Relaxed structures from a DFT study of an O vacancy near the interface of amorphous Al2O3 on amorphous InGa3Zn2O8

They can include metastable forms and reference structures, such as a clean host or a free molecule. Learned potentials proposed many of the starting structures, and made any amorphous part.

A periodic cell (Al52Ga30In10O157Zn20, charge +1, net moment 1 μB), relaxed in r2SCAN:
269
Lattice="11 0 0 0 11 0 0 0 25.3497" pbc="T T T"
Ga 8.363 3.9 0.228
O 7.866 9.374 0.24
O 0.28 9.906 0.299
In 2.51 3.902 0.433
Zn 7.541 0.318 0.709
Zn 3.59 0.692 0.676
O 5.636 7.193 0.773
Ga 9.585 9.089 0.939
Ga 5.543 5.223 0.95
Ga 3.428 7.335 0.993
O 5.783 3.175 1.211
O 3.686 5.469 1.156
O 8.943 5.463 1.162
In 10.973 6.19 1.235
O 1.511 7.725 1.196
O 8.97 2.822 1.62
O 2.976 2.297 1.691
Zn 10.916 2.881 1.688
O 0.366 0.999 1.761
O 3.28 10.145 1.763
Zn 1.444 9.688 1.912
O 6.27 0.332 2.19
O 8.991 10.547 2.167
O 0.771 4.475 2.334
O 9.875 7.795 2.344
Ga 6.032 2.077 2.622
O 6.018 5.484 2.79
Zn 8.313 6.404 2.775
O 3.935 7.837 2.757
O 7.27 7.995 3.132
Ga 10.314 0.384 3.15
Zn 8.648 3.686 3.268
Ga 5.627 7.273 3.261
Ga 2.798 2.003 3.468
Ga 3.861 9.898 3.471
In 7.301 10.01 3.486
O 0.385 9.835 3.635
O 4.637 2.527 3.872
Zn 4.779 4.561 3.889
O 0.967 6.735 3.889
O 7.276 2.423 3.952
Ga 10.713 8.071 3.98
Ga 1.26 4.836 4.079
O 2.848 0.353 4.189
O 10.026 1.821 4.31
O 8.722 5.233 4.316
Zn 2.828 7.131 4.283
O 5.428 9.814 4.431
O 1.736 2.96 4.592
O 3.119 5.205 4.667
O 2.975 8.898 5.028
O 8.619 10.655 5.012
O 5.17 7.222 5.118
Ga 8.334 1.517 5.223
Zn 1.605 10.279 5.162
Ga 5.479 2.45 5.564
O 5.909 4.25 5.626
O 10.097 8.026 5.686
Zn 10.707 2.962 5.843
O 0.551 4.747 5.849
Ga 4.633 8.835 5.956
O 6.675 1.198 6.167
In 7.833 4.986 6.23
Zn 4.838 5.861 6.37
O 8.784 2.873 6.503
In 2.466 3.875 6.504
O 4.029 2.38 6.749
Zn 10.807 6.371 6.675
In 9.143 9.539 6.753
O 0.8 10.254 6.875
O 4.569 10.425 7.015
O 7.118 9.156 7.323
Ga 6.352 10.811 7.342
O 0.96 2.508 7.451
O 9.218 5.751 7.5
O 6.331 6.021 7.63
O 1.36 7.087 7.641
Zn 1.646 0.736 7.657
O 3.691 5.062 7.72
O 4.227 8.042 7.77
Ga 0.951 8.78 8.032
O 8.899 0.262 8.075
Ga 4.467 1.863 8.455
In 8.043 2.199 8.477
O 10.159 8.903 8.577
O 6.126 1.081 8.735
Zn 2.963 6.654 8.726
Ga 3.916 9.742 8.676
In 6.185 7.787 8.821
O 3.158 0.656 8.901
Ga 5.448 4.801 8.891
O 7.124 3.978 9.026
Ga 0.352 2.721 9.225
Zn 8.789 5.147 9.268
O 2.17 9.352 9.334
O 9.641 3.221 9.554
O 4.509 3.25 9.65
O 0.255 0.87 9.764
O 1.619 3.919 9.842
O 5.394 9.601 9.819
Ga 9.601 10.909 9.796
O 4.844 6.264 9.912
O 7.819 7.204 9.971
Ga 9.52 7.881 9.99
O 10.193 6.229 10.32
Zn 1.925 0.015 10.393
Zn 6.322 0.181 10.586
O 8.2 0.985 10.559
Ga 3.1 3.321 10.809
O 2.292 6.863 10.751
O 9.72 9.466 11.033
In 0.793 5.356 11.224
O 2.467 1.675 11.479
In 9.145 2.581 11.671
Ga 4.233 6.443 11.68
Zn 7.693 6.284 11.76
Ga 2.085 8.395 11.883
O 5.303 1.045 12.041
O 3.481 4.658 12.033
O 0.029 3.445 12.083
O 8.217 4.469 12.116
O 5.933 6.935 12.352
Zn 3.682 0.396 12.67
Ga 0.99 1.56 12.702
O 10.258 0.98 12.802
Ga 9.761 9.098 12.882
O 3.447 7.653 12.961
O 8.405 7.83 12.955
O 0.532 8.305 12.988
O 0.655 5.616 13.296
Ga 6.206 1.873 13.396
O 1.999 10.974 13.386
Ga 6.644 8.254 13.491
O 8.039 2.106 13.595
O 6.007 3.682 13.632
Zn 4.144 4.161 13.741
O 6.523 10.059 13.741
Al 7.841 4.107 13.81
Al 0.182 4.031 13.888
O 1.393 2.709 14.016
Al 0.686 7.049 14.271
O 9.684 10.009 14.472
Ga 9.436 0.924 14.585
O 9.53 4.007 14.578
O 7.492 5.621 14.762
Al 3.737 7.548 14.805
O 4.2 5.736 14.962
O 5.489 1.366 15.079
O 5.762 7.635 15.077
O 3.408 9.34 15.101
Al 2.026 10.463 15.099
O 2.096 6.838 15.248
O 10.332 7.275 15.337
Al 6.46 10.847 15.293
O 3.319 3.447 15.481
Al 5.873 5.812 15.599
Al 8.763 6.504 15.721
Al 1.52 2.506 15.796
O 0.855 4.295 15.773
Al 2.547 5.15 15.818
O 8.042 0.397 15.892
O 10.552 1.905 15.865
O 2.336 0.942 15.993
Al 9.971 8.989 15.98
O 0.713 9.658 16.009
O 8.283 8.223 16.096
Al 4.81 2.712 16.151
Al 9.815 3.555 16.369
O 5.84 4.143 16.448
O 5.766 9.816 16.513
Al 6.618 8.228 16.734
Al 4.103 9.373 16.75
O 9.024 5.184 16.911
O 8.129 2.878 16.952
O 4.088 7.653 16.998
O 6.723 6.383 17.158
Al 7.351 4.437 17.354
Al 8.022 1.214 17.47
O 4.386 1.956 17.646
O 2.632 5.306 17.569
O 1.63 2.581 17.728
Al 1.206 9.639 17.748
O 2.954 10.215 17.656
Al 2.763 1.036 17.902
Al 2.924 6.976 18.132
O 10.258 9.137 18.068
O 10.407 3.482 18.165
O 1.47 7.971 18.213
O 6.603 0.625 18.331
Al 1.284 4.342 18.35
O 9.436 0.827 18.463
Al 0.001 1.813 18.511
O 6.918 8.548 18.462
O 0.977 0.231 18.555
O 0.208 5.737 18.58
Al 9.544 5.071 18.939
Al 7.327 6.846 18.925
Al 10.835 7.446 18.941
O 7.587 4.797 19.073
O 9.078 6.881 19.058
Al 5.213 1.575 19.209
Al 9.535 10.26 19.331
Al 6.455 10.073 19.385
O 4.799 9.366 19.642
O 3.472 0.962 19.661
O 3.534 6.799 19.759
O 6.043 2.925 20.13
O 1.98 4.245 20.061
O 6.039 6.452 20.085
O 0.562 1.917 20.221
O 8.044 10.092 20.221
Al 1.077 0.167 20.46
Al 6.225 4.713 20.529
O 5.784 0.475 20.623
Al 4.983 7.843 20.626
O 2.194 9.757 20.587
O 9.862 4.716 20.665
O 0.267 7.516 20.663
Al 3.871 10.498 20.671
Al 3.023 5.505 20.821
O 10.53 10.335 20.753
Al 1.389 3.035 21.244
O 4.452 4.621 21.402
Al 6.649 1.826 21.485
Al 0.116 5.846 21.526
Al 1.81 8.162 21.527
O 6.326 8.596 21.607
O 1.871 6.255 21.919
O 3.673 8.182 21.882
Al 7.691 9.576 21.888
O 8.332 2.351 21.974
O 7.268 4.89 22.033
Al 8.956 4.216 22.142
O 1.09 0.426 22.258
O 2.769 2.459 22.256
O 0.481 3.979 22.389
O 3.997 10.931 22.486
Al 10.711 10.191 22.579
Al 4.209 3.406 22.674
O 9.184 9.066 22.713
O 7.185 0.105 22.849
O 5.701 2.468 22.85
O 9.861 6.047 22.766
Al 2.563 0.829 23.041
O 0.903 8.845 23.036
Al 8.525 1.361 23.463
Al 6.655 5.772 23.453
O 5.079 6.393 23.483
Al 4.289 7.915 23.485
Al 5.457 10.803 23.53
Al 9.322 7.486 23.551
O 10.03 0.481 23.877
O 9.318 3.778 23.945
Al 0.085 3.976 24.07
O 7.656 7.118 24.051
O 5.459 9.143 24.157
O 4.099 3.49 24.437
O 2.959 8.033 24.642
O 2.15 0.559 24.698
Al 5.758 2.596 24.772
O 6.693 4.577 24.833
Al 1.128 8.406 24.782
O 5.173 0.865 24.909
O 7.585 1.916 24.872
O 0.97 5.174 24.998
O 10.339 7.715 24.995
O 0.554 2.607 25.09
Al 6.653 8.197 25.081
Al 0.443 0.76 25.235

A periodic cell (Al52Ga30In10O157Zn20, charge +1, net moment 1 μB), relaxed in r2SCAN:
269
Lattice="11 0 0 0 11 0 0 0 25.3497" pbc="T T T"
Ga 8.365 3.92 0.228
O 7.873 9.382 0.23
O 0.285 9.915 0.3
In 2.511 3.908 0.436
Zn 7.561 0.327 0.708
Zn 3.587 0.695 0.677
O 5.613 7.205 0.715
Ga 5.543 5.236 0.946
Ga 9.591 9.096 0.937
Ga 3.453 7.352 0.981
O 3.688 5.478 1.145
O 8.954 5.484 1.143
O 5.789 3.186 1.206
In 10.99 6.202 1.239
O 1.528 7.736 1.184
O 8.967 2.841 1.62
O 2.982 2.301 1.689
Zn 10.916 2.887 1.699
O 0.364 1.006 1.768
O 3.285 10.138 1.751
Zn 1.445 9.694 1.919
O 6.28 0.343 2.179
O 9.001 10.558 2.158
O 0.782 4.481 2.331
O 9.888 7.806 2.342
Ga 6.042 2.086 2.617
O 6.024 5.508 2.777
Zn 8.322 6.412 2.766
O 3.954 7.84 2.754
O 7.276 8.009 3.092
Ga 10.318 0.387 3.167
Zn 8.655 3.689 3.281
Ga 5.64 7.289 3.292
Ga 2.814 2.012 3.47
Ga 3.867 9.899 3.462
In 7.311 10.022 3.476
O 0.397 9.842 3.646
O 4.651 2.537 3.866
Zn 4.791 4.571 3.879
O 0.978 6.745 3.872
O 7.282 2.424 3.954
Ga 10.724 8.078 3.983
Ga 1.278 4.845 4.077
O 2.855 0.355 4.175
O 10.033 1.843 4.312
O 8.725 5.248 4.311
Zn 2.834 7.145 4.275
O 5.44 9.81 4.408
O 1.753 2.974 4.588
O 3.135 5.224 4.659
O 2.994 8.906 5.027
O 8.648 10.664 4.988
O 5.204 7.235 5.136
Ga 8.347 1.526 5.232
Zn 1.63 10.295 5.185
Ga 5.511 2.462 5.556
O 5.928 4.269 5.605
O 10.091 8.01 5.682
O 0.564 4.765 5.844
Zn 10.704 2.989 5.861
Ga 4.657 8.853 5.955
O 6.695 1.2 6.168
In 7.837 5.012 6.233
Zn 4.839 5.858 6.366
O 8.784 2.896 6.507
In 2.473 3.862 6.507
O 4.066 2.411 6.736
Zn 10.814 6.373 6.688
In 9.155 9.54 6.735
O 0.765 10.227 6.867
O 4.617 10.435 7.006
O 7.131 9.148 7.31
Ga 6.397 10.822 7.369
O 0.958 2.537 7.454
O 9.216 5.771 7.514
O 6.323 6.022 7.638
O 3.688 5.069 7.712
O 1.335 7.09 7.703
Zn 1.496 0.717 7.759
O 4.211 8.06 7.762
O 8.848 0.267 8.047
Ga 0.944 8.791 8.074
Ga 4.454 1.873 8.443
In 8.046 2.222 8.49
O 10.14 8.954 8.603
O 6.126 1.108 8.743
Zn 2.974 6.661 8.724
Ga 3.915 9.771 8.657
In 6.168 7.799 8.809
O 3.151 0.656 8.851
Ga 5.434 4.804 8.904
O 7.119 3.995 9.051
Ga 0.371 2.76 9.245
Zn 8.797 5.15 9.279
O 2.173 9.377 9.354
O 9.649 3.237 9.547
O 0.277 0.852 9.644
O 4.484 3.252 9.654
O 1.62 3.986 9.83
O 5.395 9.62 9.804
Ga 9.613 10.907 9.753
O 4.815 6.279 9.908
O 7.786 7.234 9.99
Ga 9.484 7.911 9.999
O 10.17 6.271 10.336
Zn 2.009 0.056 10.424
Zn 6.291 0.233 10.584
O 8.238 0.999 10.554
Ga 3.066 3.315 10.82
O 2.31 6.898 10.812
O 9.702 9.487 11.046
In 0.78 5.402 11.232
O 2.377 1.7 11.41
In 9.199 2.576 11.674
Zn 7.649 6.265 11.734
Ga 4.172 6.458 11.676
Ga 2.075 8.459 11.913
O 3.478 4.66 12.037
O 5.288 0.941 12.105
O 10.963 3.586 12.06
O 8.175 4.462 12.108
O 5.888 6.885 12.368
O 10.397 0.993 12.84
Ga 1.21 1.372 12.815
Ga 9.749 9.102 12.88
O 3.478 7.753 13.002
O 8.337 7.884 12.96
O 0.51 8.313 13.009
Zn 4.247 10.662 13.24
O 0.731 5.627 13.332
Ga 6.197 1.887 13.358
O 2.246 10.878 13.435
Ga 6.581 8.185 13.506
O 8.055 2.07 13.566
O 6.01 3.674 13.671
Zn 4.136 4.158 13.733
Al 0.174 4.027 13.83
Al 7.843 4.11 13.804
O 6.153 9.993 13.792
O 1.377 2.704 14.002
Al 0.696 7.061 14.29
O 9.642 10.015 14.472
Ga 9.467 0.944 14.569
O 9.529 4.006 14.568
O 7.487 5.621 14.767
Al 3.753 7.551 14.862
O 4.191 5.734 14.97
O 5.46 1.35 15.065
O 5.763 7.613 15.12
O 3.507 9.379 15.148
Al 2.07 10.452 15.166
O 2.1 6.875 15.287
O 10.324 7.276 15.335
Al 6.423 10.852 15.344
O 3.309 3.451 15.478
Al 5.868 5.789 15.616
Al 8.762 6.497 15.725
Al 1.509 2.524 15.788
O 0.845 4.295 15.778
Al 2.531 5.154 15.813
O 8.018 0.394 15.87
O 10.551 1.907 15.874
O 2.32 0.965 16
Al 9.963 8.989 15.973
O 0.715 9.646 15.999
Al 4.794 2.71 16.144
O 8.281 8.219 16.103
Al 9.823 3.564 16.359
O 5.833 4.131 16.463
O 5.793 9.798 16.574
Al 6.639 8.206 16.771
O 8.13 2.873 16.942
O 9.023 5.181 16.913
Al 4.139 9.363 16.859
O 4.072 7.64 17.012
O 6.724 6.366 17.176
Al 7.354 4.425 17.362
Al 8.013 1.21 17.462
O 4.383 1.941 17.637
O 2.626 5.296 17.566
O 2.913 10.225 17.628
O 1.624 2.587 17.734
Al 1.177 9.637 17.754
Al 2.747 1.05 17.904
Al 2.897 6.96 18.134
O 10.253 9.14 18.06
O 10.401 3.487 18.167
O 1.459 7.973 18.221
O 6.605 0.614 18.339
O 9.437 0.834 18.441
Al 1.279 4.34 18.352
Al 10.994 1.82 18.506
O 6.927 8.52 18.5
O 0.961 0.234 18.554
O 0.21 5.739 18.578
Al 9.551 5.063 18.945
Al 7.331 6.817 18.953
Al 10.829 7.441 18.952
O 7.591 4.786 19.083
O 9.08 6.871 19.07
Al 5.213 1.557 19.201
Al 9.546 10.28 19.322
Al 6.452 10.039 19.434
O 4.752 9.365 19.561
O 3.458 0.959 19.653
O 3.527 6.789 19.752
O 6.046 2.9 20.132
O 1.973 4.251 20.065
O 6.027 6.433 20.097
O 0.555 1.923 20.219
O 8.064 10.144 20.216
Al 1.077 0.175 20.457
Al 6.214 4.691 20.538
O 5.756 0.448 20.62
Al 4.964 7.842 20.577
O 2.185 9.76 20.578
O 9.871 4.712 20.67
O 0.267 7.51 20.669
O 10.537 10.334 20.748
Al 3.866 10.49 20.66
Al 3.024 5.501 20.828
Al 1.385 3.036 21.246
O 4.448 4.599 21.392
Al 6.651 1.795 21.488
Al 0.125 5.84 21.54
Al 1.808 8.17 21.524
O 6.328 8.677 21.466
O 1.883 6.266 21.926
O 3.683 8.21 21.854
Al 7.704 9.605 21.871
O 8.334 2.354 21.962
O 7.269 4.883 22.03
Al 8.951 4.208 22.136
O 1.085 0.435 22.254
O 2.765 2.457 22.254
O 0.494 3.99 22.395
O 3.986 10.934 22.48
Al 10.712 10.201 22.577
Al 4.209 3.394 22.672
O 9.181 9.075 22.705
O 7.183 0.132 22.824
O 5.699 2.454 22.846
O 9.865 6.047 22.773
Al 2.557 0.831 23.041
O 0.904 8.855 23.032
Al 6.655 5.777 23.441
O 5.085 6.406 23.409
Al 8.537 1.39 23.465
Al 9.329 7.493 23.547
Al 4.289 7.924 23.461
Al 5.453 10.824 23.515
O 10.03 0.489 23.876
O 9.318 3.762 23.938
O 7.653 7.134 24.022
Al 0.085 3.98 24.074
O 5.486 9.148 24.095
O 4.103 3.494 24.433
O 2.97 8.048 24.625
O 2.147 0.565 24.697
Al 5.757 2.596 24.774
O 6.696 4.595 24.828
Al 1.137 8.418 24.78
O 5.167 0.865 24.906
O 7.582 1.922 24.87
O 0.972 5.18 24.997
O 10.345 7.727 24.99
O 0.553 2.613 25.095
Al 6.659 8.213 25.06
Al 0.444 0.768 25.244

A periodic cell (Al52Ga30In10O157Zn20, charge +2), relaxed in r2SCAN:
269
Lattice="11 0 0 0 11 0 0 0 25.3497" pbc="T T T"
Ga 8.344 3.831 0.217
O 7.869 9.378 0.229
O 0.277 9.895 0.321
In 2.495 3.862 0.429
Zn 7.555 0.312 0.723
Zn 3.591 0.723 0.732
O 5.887 7.145 0.938
Ga 9.567 9.088 0.941
Ga 5.572 5.196 0.95
Ga 3.214 7.224 1.018
O 3.702 5.441 1.109
O 5.759 3.151 1.227
O 8.847 5.421 1.164
In 10.852 6.138 1.166
O 1.394 7.707 1.215
O 8.973 2.79 1.632
Zn 10.922 2.885 1.717
O 0.35 1.001 1.761
O 2.927 2.321 1.778
Zn 1.457 9.662 1.928
O 3.143 10.474 2.139
O 6.281 0.332 2.186
O 8.988 10.503 2.202
O 9.805 7.742 2.33
O 0.681 4.531 2.369
Ga 6.012 2.061 2.644
O 3.869 7.837 2.644
O 5.986 5.443 2.82
Zn 8.214 6.381 2.776
Ga 5.594 7.303 3.01
Ga 10.328 0.352 3.148
Zn 8.62 3.682 3.258
O 7.244 7.985 3.319
Ga 2.708 1.988 3.548
In 7.244 10.018 3.513
O 0.391 9.806 3.656
Ga 3.687 10.175 3.825
O 4.599 2.458 3.916
Zn 4.757 4.518 3.895
O 1.05 6.796 3.944
Ga 10.709 8.02 3.892
O 7.257 2.409 3.978
Ga 1.233 4.912 4.101
O 10.021 1.756 4.318
O 8.714 5.228 4.31
Zn 2.962 7.159 4.279
O 5.368 9.963 4.502
O 1.643 3.046 4.584
O 2.656 0.53 4.699
O 3.123 5.19 4.688
O 5.04 7.287 5.041
O 2.956 8.938 5.105
O 8.54 10.621 5.077
Ga 8.351 1.516 5.244
Zn 1.199 9.66 5.474
Ga 5.476 2.424 5.588
O 5.887 4.221 5.666
O 10.437 8.25 5.718
Zn 10.8 2.923 5.783
O 0.552 4.831 5.917
Ga 4.7 8.876 5.999
In 7.847 4.982 6.228
O 6.729 1.291 6.272
Zn 4.854 5.885 6.275
O 8.867 2.903 6.49
In 2.44 3.946 6.53
Zn 2.441 0.828 6.706
In 9.036 9.388 6.748
O 3.971 2.295 6.787
Zn 10.895 6.457 6.791
O 4.716 10.479 7.043
O 1.101 2.382 7.305
O 7.029 9.059 7.261
O 1.337 10.29 7.258
O 9.159 6.004 7.424
Ga 6.538 10.846 7.424
O 6.288 6.09 7.571
O 3.715 5.107 7.679
O 1.318 7.236 7.87
O 4.119 8.164 7.904
O 8.642 0.17 8.029
In 8.055 2.245 8.449
Ga 1.019 8.915 8.433
Ga 4.505 1.845 8.527
O 10.127 9.042 8.634
Zn 2.968 6.632 8.737
Ga 4.09 9.852 8.725
O 6.154 1.109 8.805
Ga 5.439 4.826 8.814
O 3.276 0.531 8.948
O 7.136 4.043 8.874
In 6.169 7.769 8.858
Ga 0.355 2.642 8.997
Zn 8.814 5.212 9.169
O 9.686 3.294 9.425
O 4.498 3.293 9.617
O 1.591 3.847 9.737
Ga 9.528 10.87 9.73
O 0.076 0.933 9.768
O 4.865 6.259 9.895
O 5.523 9.602 9.878
O 7.81 7.157 9.964
Ga 9.471 7.911 10.016
O 1.934 9.347 10.122
Zn 1.82 0.294 10.184
O 10.215 6.276 10.226
O 8.217 1.036 10.518
Zn 6.382 0.212 10.648
O 2.267 6.66 10.681
Ga 3.071 3.361 10.767
O 9.595 9.488 11.045
In 0.701 5.245 11.138
O 2.467 1.71 11.445
In 9.189 2.564 11.626
Ga 4.249 6.403 11.66
Ga 1.957 8.211 11.671
Zn 7.677 6.256 11.765
O 5.314 1.088 12.038
O 3.522 4.633 12.019
O 0.041 3.417 12.07
O 8.258 4.457 12.08
O 5.924 6.925 12.351
Zn 3.693 0.476 12.663
Ga 0.998 1.541 12.687
O 10.272 0.962 12.795
O 3.41 7.73 12.789
O 8.406 7.812 12.939
O 0.521 8.306 12.874
Ga 9.731 9.114 12.873
O 0.628 5.616 13.217
O 2.028 10.939 13.305
Ga 6.237 1.892 13.396
Ga 6.658 8.261 13.472
O 8.069 2.108 13.568
O 6.04 3.699 13.605
Zn 4.166 4.128 13.727
O 6.552 10.072 13.708
Al 7.873 4.109 13.782
Al 0.206 4.037 13.881
O 1.414 2.7 13.987
Al 0.673 7.052 14.187
O 9.692 10.007 14.463
Ga 9.448 0.93 14.573
O 9.548 4.013 14.563
O 7.503 5.627 14.73
Al 3.726 7.562 14.655
O 4.205 5.758 14.882
O 5.755 7.648 15.037
O 3.419 9.324 15.046
Al 2.039 10.457 15.043
O 5.505 1.375 15.063
O 2.106 6.854 15.14
O 10.341 7.282 15.28
Al 6.475 10.85 15.271
O 3.339 3.459 15.46
Al 5.873 5.826 15.559
O 0.887 4.312 15.718
Al 8.775 6.504 15.69
O 10.563 1.913 15.847
Al 1.544 2.512 15.771
Al 2.561 5.18 15.778
O 8.052 0.405 15.876
O 2.348 0.936 15.943
Al 9.983 8.984 15.966
O 0.733 9.651 15.972
Al 4.822 2.718 16.139
O 8.29 8.218 16.074
Al 9.807 3.551 16.356
O 5.84 4.16 16.416
O 5.773 9.818 16.482
Al 6.619 8.227 16.714
Al 4.11 9.348 16.697
O 8.125 2.885 16.941
O 9.033 5.189 16.891
O 4.126 7.65 17.02
O 6.728 6.387 17.129
Al 7.35 4.455 17.329
Al 8.03 1.218 17.457
O 2.633 5.326 17.534
O 4.395 1.96 17.631
O 2.978 10.208 17.615
O 1.646 2.579 17.698
Al 1.226 9.635 17.712
Al 2.777 1.025 17.876
O 10.267 9.135 18.039
O 10.42 3.479 18.143
Al 2.949 6.983 18.135
O 1.483 7.97 18.195
O 6.61 0.63 18.322
Al 1.305 4.343 18.335
O 6.926 8.555 18.44
O 1.002 0.222 18.533
O 9.444 0.819 18.451
Al 0.015 1.805 18.49
O 0.22 5.73 18.583
Al 9.55 5.069 18.924
Al 7.332 6.851 18.907
Al 10.848 7.445 18.925
O 9.086 6.881 19.042
O 7.583 4.805 19.054
Al 5.216 1.583 19.197
Al 9.533 10.248 19.318
Al 6.461 10.079 19.356
O 3.483 0.956 19.642
O 4.827 9.36 19.684
O 3.531 6.799 19.773
O 2.003 4.232 20.049
O 6.027 2.94 20.133
O 6.048 6.464 20.084
O 0.58 1.901 20.202
O 8.037 10.07 20.22
Al 1.095 0.153 20.448
Al 6.233 4.725 20.523
O 5.787 0.486 20.621
O 2.224 9.751 20.603
O 9.853 4.707 20.654
O 0.273 7.518 20.651
Al 4.988 7.839 20.659
O 10.541 10.329 20.733
Al 3.897 10.516 20.676
Al 3.021 5.502 20.83
Al 1.399 3.02 21.229
O 4.457 4.649 21.449
Al 6.633 1.841 21.484
Al 0.108 5.842 21.502
Al 1.818 8.149 21.526
O 6.314 8.562 21.688
O 1.853 6.237 21.919
O 3.672 8.124 21.93
Al 7.677 9.564 21.891
O 8.319 2.337 21.982
O 7.261 4.888 22.037
Al 8.955 4.211 22.141
O 2.773 2.436 22.249
O 1.095 0.413 22.261
O 0.478 3.952 22.375
O 4.008 10.91 22.506
Al 10.71 10.188 22.561
Al 4.201 3.392 22.679
O 9.185 9.064 22.694
O 9.865 6.034 22.754
O 7.175 0.075 22.88
O 5.693 2.458 22.861
O 0.892 8.836 23.033
Al 2.568 0.81 23.056
Al 8.512 1.329 23.461
Al 6.645 5.75 23.469
Al 9.311 7.479 23.514
Al 4.266 7.901 23.545
Al 5.454 10.768 23.569
O 5.082 6.395 23.67
O 10.033 0.471 23.882
O 9.324 3.772 23.948
O 7.661 7.098 24.033
Al 0.091 3.956 24.054
O 5.428 9.119 24.241
O 4.073 3.446 24.445
O 2.166 0.537 24.729
O 2.911 8.025 24.694
Al 5.746 2.581 24.776
O 6.676 4.518 24.821
Al 1.073 8.405 24.775
O 5.156 0.849 24.938
O 7.585 1.906 24.878
O 0.965 5.163 24.996
O 10.302 7.71 24.981
O 0.575 2.603 25.098
Al 6.679 8.165 25.089
Al 0.444 0.753 25.242
